Relaxed structures from a DFT study of the reaction GeH4(g) → GeH3* + H* (dissociative adsorption) at the two atoms of one dimer (bare Si and bare Si) on clean Si(001)-2×1, strained by +1.5% in its plane

They can include metastable forms and reference structures, such as a clean host or a free molecule. Learned potentials proposed many of the starting structures, and made any amorphous part.

A slab (GeH36Si112), relaxed in r2SCAN+rVV10 with the first 64 atoms held:
149
Lattice="15.6054 0 0 0 15.6054 0 0 0 25" pbc="T T F"
H 1.951 0.807 6
H 5.852 0.807 6
H 9.753 0.807 6
H 13.655 0.807 6
H 1.951 3.094 6
H 5.852 3.094 6
H 9.753 3.094 6
H 13.655 3.094 6
H 1.951 4.708 6
H 5.852 4.708 6
H 9.753 4.708 6
H 13.655 4.708 6
H 1.951 6.996 6
H 5.852 6.996 6
H 9.753 6.996 6
H 13.655 6.996 6
H 1.951 8.61 6
H 5.852 8.61 6
H 9.753 8.61 6
H 13.655 8.61 6
H 1.951 10.897 6
H 5.852 10.897 6
H 9.753 10.897 6
H 13.655 10.897 6
H 1.951 12.511 6
H 5.852 12.511 6
H 9.753 12.511 6
H 13.655 12.511 6
H 1.951 14.798 6
H 5.852 14.798 6
H 9.753 14.798 6
H 13.655 14.798 6
Si 1.951 1.951 6.955
Si 5.852 1.951 6.955
Si 9.753 1.951 6.955
Si 13.655 1.951 6.955
Si 1.951 5.852 6.955
Si 5.852 5.852 6.955
Si 9.753 5.852 6.955
Si 13.655 5.852 6.955
Si 1.951 9.753 6.955
Si 5.852 9.753 6.955
Si 9.753 9.753 6.955
Si 13.655 9.753 6.955
Si 1.951 13.655 6.955
Si 5.852 13.655 6.955
Si 9.753 13.655 6.955
Si 13.655 13.655 6.955
Si 0 1.951 8.3
Si 3.901 1.951 8.3
Si 7.803 1.951 8.3
Si 11.704 1.951 8.3
Si 0 5.852 8.3
Si 3.901 5.852 8.3
Si 7.803 5.852 8.3
Si 11.704 5.852 8.3
Si 0 9.753 8.3
Si 3.901 9.753 8.3
Si 7.803 9.753 8.3
Si 11.704 9.753 8.3
Si 0 13.655 8.3
Si 3.901 13.655 8.3
Si 7.803 13.655 8.3
Si 11.704 13.655 8.3
Si 3.966 0 9.639
Si 7.787 0 9.643
Si 11.764 0 9.64
Si 15.588 0 9.645
Si 3.918 3.902 9.646
Si 7.743 3.903 9.642
Si 11.719 3.9 9.643
Si 15.541 3.902 9.64
Si 3.965 7.803 9.637
Si 7.789 7.803 9.643
Si 11.769 7.803 9.635
Si 15.588 7.803 9.644
Si 3.918 11.703 9.646
Si 7.742 11.703 9.641
Si 11.719 11.705 9.642
Si 15.541 11.704 9.64
Si 1.985 0 10.878
Si 9.783 0 10.883
Si 1.916 3.903 10.881
Si 9.724 3.903 10.884
Si 1.985 7.803 10.875
Si 9.791 7.803 10.874
Si 1.917 11.703 10.881
Si 9.724 11.702 10.883
Si 5.88 0 11.09
Si 13.679 0 11.09
Si 5.826 3.903 11.092
Si 13.624 3.902 11.088
Si 5.879 7.803 11.085
Si 13.681 7.803 11.088
Si 5.826 11.702 11.092
Si 13.625 11.704 11.088
Si 9.75 1.95 12.19
Si 1.949 1.951 12.188
Si 1.948 5.857 12.188
Si 9.759 5.853 12.18
Si 1.949 9.75 12.188
Si 9.758 9.753 12.18
Si 1.95 13.655 12.187
Si 9.751 13.654 12.189
Si 5.853 1.951 12.488
Si 13.649 1.952 12.487
Si 5.856 5.858 12.487
Si 13.64 5.852 12.485
Si 5.857 9.748 12.487
Si 13.64 9.754 12.484
Si 5.854 13.654 12.489
Si 13.649 13.654 12.488
Si 3.784 1.848 13.715
Si 11.581 1.857 13.717
Si 0.113 2.052 13.713
Si 7.917 2.055 13.719
Si 0.104 5.748 13.708
Si 7.942 5.774 13.685
Si 3.784 5.958 13.715
Si 11.579 5.975 13.725
Si 3.784 9.649 13.715
Si 11.579 9.632 13.723
Si 7.943 9.836 13.687
Si 0.105 9.857 13.707
Si 7.92 13.544 13.72
Si 0.114 13.553 13.713
Si 3.784 13.759 13.715
Si 11.58 13.751 13.716
Si 0.996 0 14.441
Si 2.902 3.902 14.437
Si 10.706 3.92 14.431
Si 0.97 7.802 14.436
Si 2.903 11.705 14.437
Si 10.703 11.687 14.429
Si 8.796 15.604 14.443
Si 8.751 7.804 14.601
Si 3.225 0.001 15.131
Si 11.022 0.001 15.12
Si 0.674 3.903 15.122
Si 8.476 3.924 15.103
Si 3.199 7.803 15.128
Si 0.675 11.702 15.122
Si 8.476 11.681 15.116
Si 11.081 7.805 15.211
H 6.016 6.544 16.238
H 8.148 7.804 16.279
H 6.029 9.096 16.276
Ge 6.617 7.808 16.81
H 6.784 7.786 18.32

A slab (GeH36Si112), relaxed in r2SCAN+rVV10 with the first 64 atoms held:
149
Lattice="15.6054 0 0 0 15.6054 0 0 0 25" pbc="T T F"
H 1.951 0.807 6
H 5.852 0.807 6
H 9.753 0.807 6
H 13.655 0.807 6
H 1.951 3.094 6
H 5.852 3.094 6
H 9.753 3.094 6
H 13.655 3.094 6
H 1.951 4.708 6
H 5.852 4.708 6
H 9.753 4.708 6
H 13.655 4.708 6
H 1.951 6.996 6
H 5.852 6.996 6
H 9.753 6.996 6
H 13.655 6.996 6
H 1.951 8.61 6
H 5.852 8.61 6
H 9.753 8.61 6
H 13.655 8.61 6
H 1.951 10.897 6
H 5.852 10.897 6
H 9.753 10.897 6
H 13.655 10.897 6
H 1.951 12.511 6
H 5.852 12.511 6
H 9.753 12.511 6
H 13.655 12.511 6
H 1.951 14.798 6
H 5.852 14.798 6
H 9.753 14.798 6
H 13.655 14.798 6
Si 1.951 1.951 6.955
Si 5.852 1.951 6.955
Si 9.753 1.951 6.955
Si 13.655 1.951 6.955
Si 1.951 5.852 6.955
Si 5.852 5.852 6.955
Si 9.753 5.852 6.955
Si 13.655 5.852 6.955
Si 1.951 9.753 6.955
Si 5.852 9.753 6.955
Si 9.753 9.753 6.955
Si 13.655 9.753 6.955
Si 1.951 13.655 6.955
Si 5.852 13.655 6.955
Si 9.753 13.655 6.955
Si 13.655 13.655 6.955
Si 0 1.951 8.3
Si 3.901 1.951 8.3
Si 7.803 1.951 8.3
Si 11.704 1.951 8.3
Si 0 5.852 8.3
Si 3.901 5.852 8.3
Si 7.803 5.852 8.3
Si 11.704 5.852 8.3
Si 0 9.753 8.3
Si 3.901 9.753 8.3
Si 7.803 9.753 8.3
Si 11.704 9.753 8.3
Si 0 13.655 8.3
Si 3.901 13.655 8.3
Si 7.803 13.655 8.3
Si 11.704 13.655 8.3
Si 3.965 0 9.638
Si 7.787 0 9.643
Si 11.765 0 9.64
Si 15.589 0 9.644
Si 3.916 3.901 9.644
Si 7.742 3.902 9.64
Si 11.721 3.9 9.644
Si 15.54 3.902 9.64
Si 3.965 7.803 9.636
Si 7.79 7.803 9.643
Si 11.77 7.803 9.637
Si 15.59 7.803 9.644
Si 3.916 11.704 9.645
Si 7.742 11.703 9.641
Si 11.719 11.704 9.646
Si 15.539 11.704 9.64
Si 1.984 0 10.878
Si 9.784 0.001 10.881
Si 1.915 3.902 10.88
Si 9.724 3.902 10.882
Si 1.986 7.803 10.877
Si 9.791 7.803 10.877
Si 1.915 11.703 10.88
Si 9.722 11.698 10.886
Si 5.88 0.001 11.088
Si 13.681 0.001 11.09
Si 5.824 3.9 11.087
Si 13.626 3.904 11.092
Si 5.879 7.804 11.084
Si 13.683 7.803 11.09
Si 5.825 11.704 11.089
Si 13.625 11.701 11.092
Si 1.95 1.95 12.187
Si 9.751 1.95 12.19
Si 1.951 5.854 12.187
Si 9.764 5.852 12.181
Si 9.756 9.75 12.191
Si 1.95 9.752 12.187
Si 1.95 13.655 12.186
Si 9.752 13.655 12.187
Si 5.852 1.951 12.486
Si 13.652 1.952 12.488
Si 5.852 5.854 12.48
Si 13.647 5.855 12.491
Si 5.854 9.751 12.484
Si 13.645 9.75 12.491
Si 5.851 13.655 12.486
Si 13.652 13.655 12.488
Si 3.784 1.848 13.714
Si 11.583 1.856 13.716
Si 0.115 2.053 13.715
Si 7.916 2.057 13.719
Si 0.116 5.753 13.714
Si 7.934 5.757 13.674
Si 3.787 5.957 13.713
Si 11.582 5.976 13.729
Si 3.786 9.65 13.712
Si 11.581 9.629 13.73
Si 7.929 9.838 13.696
Si 0.114 9.852 13.715
Si 0.116 13.552 13.714
Si 7.918 13.554 13.714
Si 3.784 13.759 13.713
Si 11.582 13.753 13.713
Si 0.998 0 14.44
Si 8.796 0.003 14.443
Si 2.905 3.903 14.437
Si 10.707 3.919 14.429
Si 1 7.803 14.449
Si 2.904 11.704 14.436
Si 10.711 11.689 14.429
Si 8.738 7.794 14.576
Si 3.227 0.001 15.13
Si 11.024 0.002 15.121
Si 0.678 3.904 15.125
Si 8.476 3.923 15.106
Si 3.236 7.804 15.135
Si 0.677 11.702 15.125
Si 8.483 11.692 15.101
Si 11.054 7.802 15.207
H 7.871 7.544 16.12
H 7.248 9.543 17.443
Ge 7.537 8.065 17.593
H 6.326 7.234 17.97
H 8.778 7.761 18.405
